Relaxed point defects in Zn3TeS2 (Cc)

Each is one defect in a periodic cell, named by the atoms that it adds and removes. Nearby atoms may have rearranged, and its site needn't be the most stable one. Unless it was free, the lattice is the bulk crystal's, which may come from another functional.

Br in place of one S atom (BrS31Te16Zn48, charge +1), relaxed in r2SCAN:
96
Lattice="4.5564 0 -12.9901 -13.7836 0 0.006 -6.8918 11.9468 0.003" pbc="T T T"
Zn -5.507 3.171 -12.977
Zn -8.982 9.139 -12.975
Zn -2.079 9.136 -12.98
Zn -8.999 4.792 -12.793
Zn -2.099 4.779 -12.776
Zn -12.437 10.736 -12.789
Zn -5.55 10.75 -12.785
Te -6.769 1.04 -12.161
S -10.244 2.903 -12.171
Te 0.117 1.033 -12.12
S -3.326 2.904 -12.101
S -6.762 5.003 -12.143
S 0.124 4.989 -12.106
Te -10.219 7.005 -12.122
Te -3.314 7.008 -12.112
S -13.668 8.878 -12.095
S -6.78 8.885 -12.1
S -10.223 10.954 -12.105
S -3.322 10.957 -12.12
Zn -10.477 2.801 -9.887
Zn -0.047 5.012 -9.75
Zn -6.786 5.234 -9.842
Zn -3.497 10.956 -9.776
Zn -3.212 2.806 -9.741
Zn -13.566 8.764 -9.73
Zn -6.667 8.817 -9.734
Zn -10.358 10.946 -9.747
Zn -6.567 0.958 -9.625
Zn -10.137 7.196 -9.559
Zn 0.149 1.192 -9.542
Zn -3.231 7.179 -9.538
S 2.389 0.955 -8.87
Br -7.923 3.068 -8.852
S -1.029 3.078 -8.855
Te -4.432 4.934 -8.852
S -7.915 6.998 -8.854
S -1.017 6.962 -8.861
S -4.469 9.037 -8.857
Te -7.917 10.912 -8.856
S -4.421 0.975 -8.843
Te -11.361 4.968 -8.848
S -11.372 9.037 -8.849
Te -14.831 10.876 -8.846
Zn -4.598 0.949 -6.473
Zn -11.536 0.983 -6.494
Zn -0.941 3.171 -6.479
Zn -14.944 6.949 -6.494
Zn -8.041 6.972 -6.477
Zn -11.25 9.135 -6.474
Zn -4.351 9.141 -6.485
Zn -11.286 4.766 -6.256
Zn -4.375 4.793 -6.262
Zn -14.699 10.732 -6.263
Zn -7.815 10.751 -6.278
Zn -7.788 3.173 -6.106
Te -9.063 1.005 -5.619
Te -2.139 1.031 -5.619
S -12.516 2.905 -5.602
S -5.562 2.9 -5.565
S -9.057 5.02 -5.581
S -2.15 4.997 -5.612
Te -12.482 7.004 -5.614
Te -5.587 7.013 -5.611
S -15.941 8.877 -5.601
S -9.052 8.89 -5.605
S -12.485 10.955 -5.604
S -5.587 10.955 -5.621
Zn -5.746 10.972 -3.259
Zn -12.39 2.805 -3.227
Zn -5.493 2.803 -3.181
Zn -9.206 5.022 -3.205
Zn -2.293 5.014 -3.247
Zn -15.831 8.78 -3.226
Zn -8.933 8.791 -3.232
Zn -12.638 10.971 -3.233
Zn -8.968 1.19 -3.023
Zn -2.068 1.198 -3.038
Zn -12.407 7.178 -3.032
Zn -5.512 7.176 -3.028
S -6.743 0.982 -2.364
S 0.16 0.984 -2.381
S -10.186 3.069 -2.355
S -3.293 3.074 -2.37
Te -13.612 4.941 -2.379
Te -6.733 4.944 -2.366
S -10.182 6.985 -2.368
S -3.287 6.965 -2.369
S -13.635 9.042 -2.353
S -6.738 9.045 -2.359
Te -17.072 10.91 -2.371
Te -10.173 10.917 -2.372
Zn -13.796 0.948 -0.028
Zn -6.905 0.961 -0.003
Zn -3.24 3.167 -0.021
Zn -17.241 6.946 -0.006
Zn -10.322 6.98 -0.022

Rh in place of one Zn atom (RhS16Te8Zn23, charge +1), loosely relaxed in r2SCAN:
48
Lattice="-5.7241 5.9734 6.4965 -5.7241 -5.9734 6.4965 8.0595 5.9734 6.4905" pbc="T T T"
Zn -1.131 -0.955 3.206
Zn -0.914 2.87 3.18
S -2.094 1.035 4.067
S 1.302 3.139 4.076
Zn -2.031 -2.716 6.449
Zn -2.155 1.2 6.414
Zn -5.446 3.108 6.494
Zn 1.454 3.204 6.467
Zn 4.849 4.758 6.688
Zn -2.023 4.884 6.728
Rh -5.274 -1.457 6.867
S -3.146 -0.734 7.279
Te 0.247 1.089 7.351
S 3.681 2.877 7.409
S -3.256 3.014 7.376
S 0.208 4.997 7.431
Zn -3.418 -0.894 9.691
Zn -3.19 2.87 9.748
Zn 0.264 8.815 9.74
Zn 3.743 2.783 9.79
Zn 0.013 5.007 9.818
Zn -6.595 1.155 9.919
Zn 0.247 1.219 9.936
Zn -3.195 7.232 9.933
Zn 3.712 7.189 10.014
Te -7.851 -1.006 10.626
Te -0.974 -1.005 10.59
S -4.394 1.038 10.621
S 2.473 0.995 10.612
S -7.818 3.054 10.552
S -0.998 3.06 10.634
Te -4.405 5.003 10.598
S -0.962 6.995 10.625
S 2.464 9.042 10.62
Te 2.524 4.951 10.823
Zn 2.268 0.946 12.964
Zn -4.597 0.997 12.999
Zn -1.035 3.09 12.998
Zn -1.111 6.868 12.979
Zn -4.354 4.799 13.181
Te -9.029 1.151 13.831
S 1.157 2.882 13.778
Te 1.486 6.753 13.755
S 1.352 10.893 13.833
Te -2.165 0.935 13.936
S -5.582 2.944 13.86
S -2.135 4.959 13.882
Zn -2.263 5.006 16.248

Rh in place of one Zn atom (RhS16Te8Zn23, charge +3), loosely relaxed in r2SCAN:
48
Lattice="-5.7241 5.9734 6.4965 -5.7241 -5.9734 6.4965 8.0595 5.9734 6.4905" pbc="T T T"
Zn -1.128 -0.983 3.219
Zn -0.91 2.859 3.307
S -2.124 0.983 4.096
S 1.289 3.077 4.123
Zn -2.246 1.06 6.442
Zn -5.424 3.217 6.474
Zn 1.398 3.151 6.497
Rh -5.399 -1.266 6.656
Zn 4.836 4.732 6.699
Zn -2.052 4.81 6.737
S -3.252 -0.937 7.348
Te 0.18 1.019 7.38
S -3.279 2.919 7.37
S 3.635 2.88 7.417
S 0.198 4.986 7.386
Zn -3.194 2.835 9.747
Zn -0.112 5.011 9.718
Zn 0.222 8.805 9.731
Zn -3.454 -0.957 9.788
Zn 3.738 2.74 9.778
Zn -6.603 1.14 9.99
Zn 0.217 1.201 9.966
Zn -3.216 7.19 9.958
Zn 3.738 7.307 9.975
S -7.845 3.035 10.544
Te -7.889 -1.016 10.635
Te -0.992 -1.018 10.605
S -4.396 1.009 10.624
S 2.446 1.007 10.631
S -0.99 3.068 10.646
Te -4.406 4.961 10.606
Te 2.472 4.995 10.648
S -0.973 6.976 10.622
S 2.425 9.06 10.624
Zn -7.738 3.122 12.927
Zn -1.203 6.905 12.949
Zn -4.587 0.991 12.99
Zn 2.324 0.953 12.975
Zn -0.992 3.177 12.986
Zn -4.362 4.771 13.18
S 1.288 3.007 13.814
Te 1.411 6.83 13.767
S 1.336 10.937 13.845
Te -2.102 0.974 13.912
Te -9.006 1.062 13.859
S -5.574 2.918 13.863
S -2.128 4.988 13.891
Zn -2.293 5.033 16.258

Rh in place of one Zn atom (RhS16Te8Zn23, charge -1, atomic moments summing to 1.6 μB), relaxed in r2SCAN:
48
Lattice="-5.7241 5.9734 6.4965 -5.7241 -5.9734 6.4965 8.0595 5.9734 6.4905" pbc="T T T"
Zn -1.157 -0.953 3.249
Zn -0.924 2.836 3.183
S -2.13 1.017 4.111
S 1.302 3.099 4.096
Zn -2.025 -2.735 6.489
Zn -2.203 1.074 6.466
Zn -5.521 3.084 6.526
Zn 1.451 3.198 6.473
Zn -2.066 4.822 6.718
Zn 4.865 4.761 6.698
Rh -5.336 -1.443 6.929
S -3.1 -0.859 7.337
Te 0.25 1.073 7.36
S -3.281 2.947 7.377
S 3.64 2.901 7.374
S 0.169 4.972 7.383
Zn -3.442 -0.94 9.649
Zn -3.188 2.816 9.746
Zn 0.28 8.791 9.749
Zn 3.694 2.869 9.763
Zn 0.083 4.989 9.783
Zn -6.644 1.214 9.87
Zn -3.177 7.208 9.934
Zn 0.261 1.195 9.952
Zn 3.662 7.099 9.988
Te -7.841 -1.013 10.617
Te -0.968 -1.029 10.608
S -4.419 0.999 10.608
S 2.497 0.994 10.608
S -7.855 3.069 10.609
S -0.991 3.053 10.618
Te -4.398 4.971 10.605
S -0.952 6.967 10.614
S 2.48 9.024 10.621
Te 2.486 4.918 10.794
Zn -4.587 0.953 12.98
Zn 2.292 0.966 12.979
Zn -0.959 3.102 13.001
Zn -1.049 6.933 13.003
Zn -4.325 4.783 13.2
Te -9 1.094 13.842
S 1.177 2.792 13.849
Te 1.431 6.855 13.803
Te -2.15 0.963 13.883
S -5.54 2.908 13.864
S -2.101 4.974 13.868
S 1.36 10.922 13.869
Zn -2.251 4.993 16.243

Rh in place of one Zn atom (RhS16Te8Zn23, charge -3), loosely relaxed in r2SCAN:
48
Lattice="-5.7241 5.9734 6.4965 -5.7241 -5.9734 6.4965 8.0595 5.9734 6.4905" pbc="T T T"
Zn -1.197 -0.881 3.268
S -2.074 1.118 4.034
S 1.41 3.05 4.238
Zn -2.207 0.979 6.334
Zn -5.536 3.058 6.535
Zn 1.475 3.137 6.55
Zn 4.893 4.743 6.639
Zn -2.054 4.769 6.765
Rh -5.377 -1.345 7.097
S -3.012 -0.94 7.25
S -3.271 2.872 7.349
Te 0.236 1.014 7.378
S 3.646 2.914 7.423
S 0.189 4.931 7.428
Zn -6.198 -2.453 9.231
Zn -4.128 -0.967 9.29
Zn -3.21 2.757 9.711
Zn 3.684 2.876 9.806
Zn 0.125 4.967 9.837
Zn 0.274 8.827 9.805
Zn -6.711 1.265 9.938
Zn 0.247 1.084 9.986
Zn 3.736 7.049 10.011
Zn -3.165 7.186 9.976
Te -1.071 -1.055 10.584
S 2.518 0.942 10.572
S -4.462 0.983 10.627
S -1.006 3.006 10.569
S -7.871 3.119 10.64
Te -4.401 4.923 10.596
S -0.93 6.945 10.639
S 2.497 8.987 10.619
Te -7.851 -1.021 10.666
Te 2.512 4.908 10.862
Zn 2.307 0.912 12.945
Zn -4.557 0.898 12.995
Zn -0.937 3.056 12.951
Zn -7.693 3.176 13.01
Zn -1.038 6.956 13.04
Zn -4.305 4.751 13.192
S 1.207 2.755 13.656
S -2.072 4.939 13.844
Te -2.134 0.933 13.894
Te -8.985 1.047 13.869
S -5.481 2.857 13.892
Te 1.39 6.909 13.882
S 1.368 10.894 13.872
Zn -2.234 4.942 16.218

Rh in place of one Zn atom (RhS16Te8Zn23, charge -2, atomic moments summing to 0.8 μB), relaxed in r2SCAN:
48
Lattice="-5.7241 5.9734 6.4965 -5.7241 -5.9734 6.4965 8.0595 5.9734 6.4905" pbc="T T T"
Zn -0.879 2.859 3.171
Zn -1.141 -0.942 3.251
S -2.114 1.038 4.064
S 1.294 3.003 4.208
Zn -2.138 1.086 6.399
Zn -1.988 -2.705 6.496
Zn -5.489 3.088 6.529
Zn 1.491 3.175 6.544
Zn 4.924 4.759 6.623
Zn -2.055 4.839 6.738
Rh -5.229 -1.375 7.073
S -2.951 -0.816 7.31
Te 0.282 1.058 7.399
S -3.242 2.936 7.368
S 3.691 2.904 7.385
S 0.188 4.966 7.401
Zn -4.306 -1.049 9.327
Zn -3.169 2.75 9.74
Zn 3.686 2.882 9.761
Zn 0.121 4.966 9.805
Zn 0.267 8.847 9.802
Zn -6.658 1.274 9.908
Zn 0.227 1.074 10.004
Zn 3.662 7.068 9.975
Zn -3.151 7.189 9.966
Te -1.117 -1.065 10.581
Te -7.834 -1 10.633
S -4.446 0.97 10.622
S 2.501 0.99 10.617
S -0.97 3.019 10.614
S -7.867 3.1 10.617
Te -4.374 4.927 10.603
S -0.922 6.947 10.628
S 2.501 9.011 10.627
Te 2.503 4.905 10.83
Zn -4.569 0.947 12.987
Zn 2.304 1.007 12.991
Zn -0.914 3.099 12.999
Zn -1.007 6.924 13.014
Zn -4.309 4.775 13.204
Te 1.467 6.869 13.842
Te -2.115 0.957 13.867
Te -8.975 1.122 13.864
S -5.509 2.896 13.887
S 1.228 2.862 13.854
S -2.077 4.969 13.874
S 1.399 10.939 13.872
Zn -2.248 4.989 16.254

Rh in place of one Zn atom (RhS16Te8Zn23, atomic moments summing to 0.8 μB), relaxed in r2SCAN:
48
Lattice="-5.7241 5.9734 6.4965 -5.7241 -5.9734 6.4965 8.0595 5.9734 6.4905" pbc="T T T"
Zn -1.137 -0.954 3.218
Zn -0.919 2.869 3.167
S -2.098 1.039 4.075
S 1.309 3.131 4.067
Zn -2.167 1.154 6.429
Zn -2.023 -2.721 6.46
Zn -5.495 3.088 6.532
Zn 1.449 3.217 6.462
Zn 4.862 4.763 6.687
Zn -2.046 4.857 6.741
Rh -5.269 -1.497 6.886
S -3.122 -0.792 7.272
Te 0.254 1.094 7.35
S 3.652 2.902 7.373
S -3.269 2.98 7.378
S 0.191 4.992 7.433
Zn -3.41 -0.899 9.658
Zn -3.185 2.843 9.746
Zn 3.73 2.813 9.747
Zn 0.281 8.798 9.746
Zn 0.059 4.992 9.839
Zn -6.611 1.206 9.897
Zn 0.259 1.216 9.939
Zn -3.172 7.222 9.928
Zn 3.689 7.13 10.028
Te -7.836 -0.999 10.636
Te -0.964 -1.011 10.586
S -4.396 1.021 10.624
S 2.491 0.99 10.597
S -7.834 3.071 10.582
S -0.997 3.052 10.637
Te -4.394 4.992 10.6
S -0.945 6.98 10.628
S 2.476 9.024 10.634
Te 2.54 4.887 10.837
Zn -4.589 0.978 12.999
Zn 2.274 0.975 12.956
Zn -1.017 3.108 13.005
Zn -1.046 6.92 13.012
Zn -4.334 4.796 13.191
Te -9.017 1.134 13.834
S 1.166 2.87 13.779
Te 1.46 6.826 13.811
S 1.359 10.929 13.843
Te -2.153 0.944 13.927
S -5.556 2.932 13.864
S -2.116 4.983 13.878
Zn -2.252 4.989 16.25

Rh in place of one Zn atom (RhS16Te8Zn23, charge +2, atomic moments summing to 0.8 μB), loosely relaxed in r2SCAN:
48
Lattice="-5.7241 5.9734 6.4965 -5.7241 -5.9734 6.4965 8.0595 5.9734 6.4905" pbc="T T T"
Zn -1.123 -0.979 3.222
Zn -0.897 2.834 3.262
S -2.111 0.991 4.095
S 1.301 3.079 4.125
Zn -2.218 1.089 6.443
Zn -5.421 3.192 6.476
Zn 1.422 3.159 6.504
Rh -5.403 -1.301 6.749
Zn 4.848 4.74 6.696
Zn -2.014 4.81 6.721
S -3.244 -0.868 7.337
Te 0.204 1.03 7.373
S -3.257 2.944 7.376
S 3.66 2.869 7.412
S 0.217 4.98 7.417
Zn 0.26 8.802 9.739
Zn -3.447 -0.948 9.775
Zn 3.745 2.739 9.782
Zn -3.178 2.832 9.75
Zn -0.055 5 9.765
Zn -6.601 1.154 9.981
Zn 0.242 1.196 9.955
Zn -3.208 7.183 9.955
Zn 3.732 7.244 9.977
Te -7.851 -1.027 10.621
Te -0.982 -1.025 10.599
S -4.391 1.014 10.633
S 2.471 0.979 10.618
S -7.839 3.046 10.57
S -0.978 3.052 10.647
Te -4.401 4.954 10.614
S -0.963 6.979 10.62
S 2.461 9.05 10.614
Te 2.508 4.976 10.704
Zn 2.344 0.917 12.963
Zn -4.585 0.985 13.004
Zn -0.956 3.127 12.998
Zn -7.757 3.154 12.954
Zn -1.163 6.887 12.952
Zn -4.339 4.772 13.194
S 1.286 2.882 13.821
Te 1.445 6.883 13.78
S 1.349 10.915 13.846
Te -2.118 0.961 13.906
Te -8.988 1.057 13.861
S -5.576 2.922 13.866
S -2.101 4.961 13.878
Zn -2.256 5.007 16.239

Fe in place of one Zn atom (FeS16Te8Zn23, atomic moments summing to 3.7 μB), loosely relaxed in r2SCAN:
48
Lattice="-5.7241 5.9734 6.4965 -5.7241 -5.9734 6.4965 8.0595 5.9734 6.4905" pbc="T T T"
Fe -0.85 2.767 3.204
Zn -1.143 -0.974 3.255
S -2.116 0.99 4.131
S 1.316 3.056 4.14
Zn -2.293 0.974 6.5
Zn -5.477 3.163 6.505
Zn 1.414 3.166 6.52
Zn -5.493 -1.182 6.698
Zn -2.044 4.77 6.697
Zn 4.846 4.769 6.707
S -3.266 -0.996 7.377
Te 0.18 1.03 7.366
S -3.278 2.915 7.382
S 3.615 2.908 7.379
S 0.179 4.985 7.371
Zn 0.029 5.011 9.745
Zn 0.271 8.792 9.745
Zn -3.42 -0.969 9.751
Zn -3.181 2.814 9.754
Zn 3.711 2.814 9.756
Zn 0.254 1.198 9.946
Zn -3.185 7.168 9.943
Zn -6.644 1.209 9.956
Zn 3.708 7.187 9.955
Te -7.837 -1.022 10.597
Te -0.953 -1.029 10.619
S -4.407 0.994 10.619
S 2.484 0.994 10.619
S -7.872 3.071 10.635
S -0.969 3.071 10.609
Te -4.397 4.942 10.617
Te 2.502 4.95 10.608
S -0.957 6.972 10.614
S 2.47 9.045 10.621
Zn -4.564 0.974 12.988
Zn 2.328 0.964 12.989
Zn -7.763 3.156 13.007
Zn -0.891 3.161 12.979
Zn -1.122 6.947 12.982
Zn -4.329 4.778 13.205
S 1.324 2.923 13.837
Te -8.984 1.02 13.853
Te -2.094 1.028 13.863
S -5.556 2.91 13.87
S -2.099 4.985 13.863
Te 1.346 7.012 13.86
S 1.35 10.95 13.866
Zn -2.251 5.004 16.236

Fe in place of one Zn atom (FeS16Te8Zn23, charge +2, atomic moments summing to 3.7 μB), relaxed in r2SCAN:
48
Lattice="-5.7241 5.9734 6.4965 -5.7241 -5.9734 6.4965 8.0595 5.9734 6.4905" pbc="T T T"
Zn -1.137 -0.979 3.238
Zn -0.871 2.824 3.279
S -2.108 0.996 4.099
S 1.316 3.064 4.131
Zn -2.271 1.012 6.463
Zn -5.465 3.176 6.508
Zn 1.416 3.155 6.512
Fe -5.448 -1.22 6.699
Zn -2.036 4.77 6.739
Zn 4.852 4.758 6.708
S -3.261 -0.992 7.333
Te 0.184 1.014 7.354
S -3.28 2.912 7.375
S 3.627 2.907 7.39
S 0.196 4.974 7.386
Zn -0.032 5 9.748
Zn 0.273 8.792 9.746
Zn -3.435 -0.971 9.76
Zn -3.178 2.82 9.752
Zn 3.732 2.776 9.759
Zn -6.612 1.178 9.989
Zn 0.252 1.201 9.955
Zn -3.185 7.176 9.979
Zn 3.732 7.226 9.973
Te -7.841 -1.025 10.615
Te -0.96 -1.02 10.593
S -4.393 0.996 10.62
S 2.481 0.993 10.61
S -7.85 3.046 10.594
S -0.973 3.056 10.624
Te -4.395 4.956 10.607
Te 2.499 4.971 10.619
S -0.95 6.973 10.625
S 2.468 9.035 10.631
Zn -4.572 0.972 12.999
Zn 2.332 0.955 12.971
Zn -7.734 3.115 12.971
Zn -0.902 3.163 12.99
Zn -1.157 6.932 12.985
Zn -4.323 4.769 13.216
S 1.346 2.953 13.844
Te 1.372 6.933 13.821
Te -8.988 1.016 13.866
Te -2.089 1.002 13.865
S -5.554 2.913 13.868
S -2.095 4.977 13.878
S 1.354 10.949 13.853
Zn -2.263 4.999 16.25

Fe in place of one Zn atom (FeS16Te8Zn23, charge +4, atomic moments summing to 3.7 μB), loosely relaxed in r2SCAN:
48
Lattice="-5.7241 5.9734 6.4965 -5.7241 -5.9734 6.4965 8.0595 5.9734 6.4905" pbc="T T T"
Zn -1.16 -0.947 3.266
Zn -0.861 2.807 3.285
S -2.109 1.013 4.123
S 1.32 3.079 4.134
Zn -2.29 0.961 6.489
Zn -5.467 3.146 6.507
Zn 1.413 3.169 6.519
Zn -5.471 -1.207 6.748
Zn -2.034 4.695 6.691
Zn 4.818 4.759 6.725
S 7.094 5.023 7.347
S -3.251 -1.001 7.365
Te 0.2 0.996 7.361
S -3.277 2.892 7.378
S 3.615 2.907 7.393
S 0.162 4.981 7.364
Zn -3.427 -0.965 9.734
Zn -0.019 5.015 9.731
Zn 0.271 8.775 9.744
Zn -3.172 2.809 9.754
Zn 3.732 2.847 9.762
Zn -6.595 1.222 9.989
Zn 0.247 1.215 9.995
Zn -3.193 7.198 10.025
Zn 3.725 7.209 10.001
Te -7.818 -1.005 10.579
Te -0.952 -1.01 10.604
S -4.38 0.991 10.618
S 2.51 0.988 10.648
S -7.847 3.066 10.604
S -0.973 3.07 10.621
Te -4.4 4.975 10.604
Te 2.475 4.997 10.591
S -0.966 6.975 10.607
S 2.469 9.036 10.622
Zn -4.594 0.955 12.979
Fe 2.329 0.966 12.958
Zn -0.921 3.146 12.984
Zn -7.745 3.196 12.971
Zn -1.157 6.94 12.974
Zn -4.327 4.739 13.236
Te -8.984 0.994 13.846
Te 1.343 6.971 13.833
Te -2.111 0.995 13.862
S -5.576 2.889 13.86
S 1.356 2.86 13.853
S -2.098 4.975 13.867
Zn -2.239 4.964 16.222

Fe in place of one Zn atom (FeS16Te8Zn23, charge -2, atomic moments summing to 2.2 μB), relaxed in r2SCAN:
48
Lattice="-5.7241 5.9734 6.4965 -5.7241 -5.9734 6.4965 8.0595 5.9734 6.4905" pbc="T T T"
Zn -1.163 -0.997 3.226
Zn -0.895 2.805 3.187
S -2.129 0.991 4.119
S 1.301 3.06 4.104
Zn -2.304 0.969 6.484
Zn -5.466 3.203 6.524
Zn 1.403 3.165 6.466
Zn -5.523 -1.21 6.744
Zn 4.867 4.734 6.712
Zn -2.055 4.839 6.735
S -3.27 -0.996 7.37
Te 0.165 1.035 7.372
S -3.257 2.924 7.38
S 3.583 2.9 7.352
S 0.192 4.978 7.369
S 7.064 4.976 7.377
Zn -3.429 -0.97 9.733
Zn 3.717 2.742 9.736
Zn -3.17 2.826 9.746
Zn 0.036 4.995 9.747
Zn 0.309 8.781 9.76
Zn -3.151 7.185 9.912
Zn -6.648 1.199 9.955
Zn 0.292 1.209 9.978
Zn 3.69 7.161 9.967
Te -7.84 -1.042 10.62
Te -0.953 -1.03 10.608
S -4.404 1.003 10.625
S -7.871 3.054 10.636
S -0.973 3.069 10.624
Te 2.506 4.913 10.625
Te -4.4 4.962 10.608
S -0.934 6.967 10.634
S 2.494 9.046 10.631
S 2.484 0.985 10.657
Fe 2.262 0.936 12.992
Zn -4.53 0.977 13.006
Zn -7.75 3.13 13.016
Zn -0.816 3.176 13.012
Zn -1.126 6.941 13
Zn -4.325 4.782 13.204
S 1.345 2.888 13.843
Te -9.064 1.04 13.853
Te -2.06 1.022 13.862
S -5.528 2.911 13.891
S -2.094 4.97 13.868
Te 1.349 7.021 13.858
Zn -2.269 5.046 16.249

Fe in place of one Zn atom (FeS16Te8Zn23, charge -1, atomic moments summing to 2.8 μB), loosely relaxed in r2SCAN:
48
Lattice="-5.7241 5.9734 6.4965 -5.7241 -5.9734 6.4965 8.0595 5.9734 6.4905" pbc="T T T"
Fe -0.871 2.79 3.239
Zn -1.158 -0.946 3.264
S -2.115 1.006 4.12
S 1.298 3.057 4.112
Zn -2.306 0.96 6.455
Zn -5.476 3.162 6.504
Zn 1.414 3.16 6.452
Zn -5.511 -1.226 6.726
Zn -2.059 4.782 6.672
Zn 4.853 4.772 6.704
S -3.272 -0.995 7.386
Te 0.174 1.034 7.36
S -3.277 2.908 7.379
S 3.615 2.908 7.37
S 0.178 4.973 7.366
Zn 0.033 4.995 9.736
Zn -3.44 -0.992 9.768
Zn -3.188 2.811 9.75
Zn 3.715 2.822 9.751
Zn 0.283 8.792 9.752
Zn 0.255 1.204 9.941
Zn -6.672 1.187 9.976
Zn -3.185 7.201 9.96
Zn 3.736 7.178 9.962
Te -7.823 -1.039 10.601
Te -0.954 -1.026 10.612
S -4.416 0.999 10.621
S 2.486 1.001 10.602
S -7.871 3.078 10.638
S -0.976 3.067 10.613
Te -4.396 4.946 10.61
Te 2.494 4.948 10.618
S -0.941 6.965 10.613
S 2.482 9.046 10.614
Zn -4.567 0.966 12.988
Zn 2.311 1.003 12.979
Zn -7.779 3.156 13.013
Zn -0.833 3.163 12.998
Zn -1.115 6.938 12.986
Zn -4.327 4.783 13.2
Te -8.992 1.023 13.869
Te -2.095 1.033 13.857
S -5.557 2.911 13.87
S 1.33 2.899 13.88
S -2.097 4.978 13.865
Te 1.35 7.009 13.864
S 1.357 10.954 13.863
Zn -2.207 5.02 16.255

Fe in place of one Zn atom (FeS16Te8Zn23, charge +1, atomic moments summing to 4.4 μB), loosely relaxed in r2SCAN:
48
Lattice="-5.7241 5.9734 6.4965 -5.7241 -5.9734 6.4965 8.0595 5.9734 6.4905" pbc="T T T"
Zn -1.132 -0.98 3.245
Zn -0.876 2.825 3.282
S -2.112 0.994 4.104
S 1.318 3.063 4.134
Zn -2.262 1.008 6.465
Zn -5.458 3.191 6.501
Zn 1.417 3.158 6.512
Fe -5.455 -1.222 6.708
Zn -2.04 4.772 6.718
Zn 4.844 4.769 6.696
S -3.259 -0.988 7.351
Te 0.184 1.029 7.366
S -3.277 2.906 7.377
S 3.632 2.903 7.391
S 0.193 4.978 7.384
Zn -0.027 5.003 9.741
Zn 0.268 8.793 9.742
Zn -3.421 -0.972 9.767
Zn -3.177 2.826 9.753
Zn 3.731 2.763 9.757
Zn 0.253 1.2 9.945
Zn 3.729 7.22 9.941
Zn -6.611 1.17 9.979
Zn -3.19 7.169 9.958
Te -7.853 -1.032 10.63
Te -0.961 -1.025 10.605
S -4.387 0.998 10.62
S 2.479 0.983 10.62
S -7.849 3.043 10.597
S -0.97 3.059 10.632
Te -4.402 4.947 10.62
Te 2.497 4.954 10.599
S -0.951 6.974 10.626
S 2.466 9.033 10.628
Zn 2.342 0.942 12.977
Zn -4.562 0.969 12.992
Zn -7.738 3.121 12.973
Zn -0.902 3.165 12.995
Zn -1.15 6.932 12.98
Zn -4.331 4.776 13.205
Te 1.369 6.975 13.832
Te -8.984 1.028 13.866
Te -2.086 1.022 13.865
S -5.553 2.905 13.867
S 1.345 2.931 13.853
S -2.101 4.98 13.882
S 1.344 10.945 13.864
Zn -2.259 4.996 16.249

Mn in place of one Zn atom (MnS16Te8Zn23, charge +3, atomic moments summing to 3.7 μB), relaxed in r2SCAN:
48
Lattice="-5.7241 5.9734 6.4965 -5.7241 -5.9734 6.4965 8.0595 5.9734 6.4905" pbc="T T T"
Zn -1.161 -0.963 3.251
Zn -0.876 2.806 3.263
S -2.118 1.001 4.129
S 1.314 3.065 4.133
Zn -2.28 1.019 6.489
Zn 1.421 3.147 6.517
Zn -5.453 3.191 6.489
Zn -2.035 4.758 6.704
Zn 4.849 4.752 6.737
Mn -5.449 -1.259 6.758
S -3.223 -0.96 7.389
Te 0.198 0.993 7.359
S -3.279 2.926 7.384
S 3.633 2.889 7.4
S 0.19 4.963 7.362
Zn -0.029 5.001 9.71
Zn 0.28 8.804 9.744
Zn -3.438 -0.953 9.789
Zn -3.178 2.822 9.761
Zn 3.731 2.781 9.774
Zn -6.611 1.19 9.96
Zn 0.257 1.201 10.008
Zn -3.174 7.204 9.981
Zn 3.726 7.24 9.991
Te -7.835 -1.02 10.584
Te -0.956 -1.017 10.611
S -4.399 1.011 10.626
S 2.491 0.987 10.605
S -7.857 3.056 10.609
S -0.969 3.064 10.611
Te -4.4 4.989 10.594
Te 2.479 5.003 10.619
S -0.944 6.975 10.594
S 2.474 9.062 10.613
Zn -1.166 6.927 12.94
Zn 2.328 0.912 12.967
Zn -4.586 0.968 12.996
Zn -7.748 3.143 12.986
Zn -0.893 3.129 12.978
Zn -4.309 4.749 13.236
Te -8.989 1 13.85
S 1.324 2.852 13.84
S -2.076 4.966 13.842
Te 1.368 6.985 13.783
Te -2.105 0.985 13.881
S -5.556 2.914 13.86
S 1.355 10.931 13.865
Zn -2.251 5.009 16.219

Mn in place of one Zn atom (MnS16Te8Zn23, charge +1, atomic moments summing to 3.8 μB), loosely relaxed in r2SCAN:
48
Lattice="-5.7241 5.9734 6.4965 -5.7241 -5.9734 6.4965 8.0595 5.9734 6.4905" pbc="T T T"
Mn -0.847 2.76 3.205
Zn -1.153 -0.975 3.254
S -2.164 0.967 4.146
S 1.37 3.069 4.141
Zn -2.303 0.961 6.516
Zn -5.478 3.166 6.508
Zn 1.429 3.153 6.526
Zn -5.488 -1.184 6.703
Zn -2.033 4.754 6.728
Zn 4.847 4.769 6.713
S -3.268 -1.009 7.374
Te 0.179 1.025 7.354
S -3.278 2.912 7.374
S 3.622 2.91 7.379
S 0.187 4.97 7.365
Zn -3.407 -0.949 9.746
Zn 0.01 5.005 9.745
Zn 0.276 8.803 9.747
Zn -3.179 2.821 9.753
Zn 3.718 2.822 9.754
Zn -6.629 1.228 9.965
Zn 0.26 1.204 9.953
Zn -3.162 7.165 9.964
Zn 3.678 7.177 9.959
Te -7.857 -0.982 10.616
Te -0.948 -1.01 10.614
S -4.402 1.005 10.62
S 2.488 1.005 10.605
S -7.866 3.069 10.632
S -0.975 3.062 10.608
Te -4.403 4.957 10.612
Te 2.476 4.953 10.598
S -0.939 6.977 10.616
S 2.474 9.043 10.624
Zn -4.572 0.971 12.992
Zn 2.323 0.952 12.968
Zn -7.751 3.154 13.006
Zn -0.909 3.161 12.976
Zn -1.125 6.944 12.986
Zn -4.33 4.774 13.216
Te -8.983 1.013 13.841
S 1.323 2.923 13.788
Te 1.351 7 13.85
Te -2.099 1.019 13.854
S -5.553 2.909 13.869
S -2.102 4.983 13.866
S 1.349 10.95 13.868
Zn -2.265 5.009 16.238
